Relaxed structures: BaSn0.25Ti0.75O3/Ba0.5Sr0.5TiO3 on BaSn0.25Ti0.75O3(001)

Each layer is strained to the substrate's lattice, and an alloy is one ordered cell. In a superlattice, the layers' middles were held while the interfaces relaxed.

A superlattice of the two layers (Ba18O72Sn3Sr6Ti21), relaxed in r2SCAN:
120
Lattice="5.697 0 0 0 5.697 0 0.0004 -0.0005 47.6373" pbc="T T T"
Ba 2.904 0 1.935
O 5.66 0 1.928
Sr 0.116 2.849 1.947
O 2.769 2.849 1.937
Ti 0.129 0 3.894
O 1.342 1.416 3.893
O 4.245 1.473 3.888
Ti 2.998 2.849 3.879
O 4.245 4.225 3.888
O 1.341 4.281 3.893
O 2.808 2.848 5.846
Ba 2.876 0 5.856
O 5.674 0 5.85
Sr 0.062 2.848 5.867
Ti 0 0 7.799
O 1.402 1.447 7.798
O 4.296 1.447 7.801
Ti 2.849 2.849 7.799
O 1.401 4.25 7.798
O 4.295 4.25 7.801
O 0.002 0 9.749
Ba 2.849 0 9.749
Sr 0.001 2.849 9.749
O 2.846 2.849 9.749
Ti 0 0 11.699
O 1.402 1.447 11.7
O 4.296 1.447 11.697
Ti 2.849 2.849 11.699
O 1.401 4.25 11.701
O 4.295 4.25 11.698
Ba 2.848 0 13.649
O 5.695 0 13.649
O 2.851 2.848 13.649
Sr 5.696 2.848 13.649
Ti 5.582 0 15.6
O 4.353 1.424 15.604
O 1.453 1.467 15.606
Ti 2.721 2.849 15.612
O 1.452 4.23 15.606
O 4.353 4.274 15.604
Ba 2.853 0 17.556
O 5.696 0 17.558
Sr 0.001 2.849 17.551
O 2.854 2.849 17.556
Ti 0.125 0 19.496
O 1.352 1.425 19.503
O 4.249 1.472 19.512
Ti 2.986 2.849 19.526
O 4.248 4.226 19.512
O 1.352 4.272 19.504
O 5.677 0 21.433
Sr 0.074 2.848 21.44
Ba 2.874 0 21.468
O 2.81 2.848 21.475
Sn 0.003 0 23.473
O 1.449 1.469 23.454
O 4.249 1.474 23.453
Ti 2.86 2.848 23.466
O 1.449 4.228 23.454
O 4.249 4.223 23.453
Ba 2.869 0 25.503
O 5.671 0 25.538
Ba 0.027 2.848 25.495
O 2.831 2.848 25.498
Ti 0.127 0 27.497
O 1.367 1.395 27.494
O 4.212 1.454 27.495
Ti 2.973 2.848 27.493
O 4.212 4.243 27.495
O 1.367 4.302 27.494
Ba 2.87 0 29.489
O 5.675 0 29.452
Ba 0.024 2.848 29.488
O 2.831 2.848 29.496
Sn 0 0 31.521
O 1.461 1.46 31.521
O 4.237 1.46 31.521
Ti 2.849 2.848 31.521
O 1.461 4.236 31.521
O 4.237 4.236 31.521
O 0 0 33.596
Ba 2.849 0 33.568
Ba 0 2.848 33.568
O 2.849 2.848 33.556
Ti 0 0 35.55
O 1.425 1.425 35.55
O 4.272 1.425 35.55
Ti 2.849 2.848 35.55
O 1.425 4.272 35.55
O 4.272 4.272 35.55
O 0 0 37.505
Ba 2.849 0 37.533
Ba 0 2.848 37.533
O 2.849 2.848 37.544
Sn 0.003 0 39.591
O 1.465 1.46 39.58
O 4.238 1.463 39.579
Ti 2.854 2.848 39.572
O 1.465 4.236 39.579
O 4.238 4.233 39.579
Ba 2.872 0 41.627
Ba 0.031 2.848 41.627
O 2.835 2.848 41.625
O 5.677 0 41.658
O 1.373 1.394 43.628
O 4.215 1.456 43.624
Ti 2.98 2.848 43.598
O 4.215 4.24 43.624
O 1.373 4.302 43.628
Ti 0.135 0 43.652
Ba 2.903 0 45.619
O 5.665 -0.001 45.604
Ba 0.055 2.848 45.624
O 2.821 2.848 45.633
Ti 0.133 -0.001 47.632
O 1.355 1.401 47.628
O 4.232 1.463 47.628
Ti 2.994 2.848 47.598
O 4.232 4.233 47.628
O 1.355 4.295 47.628
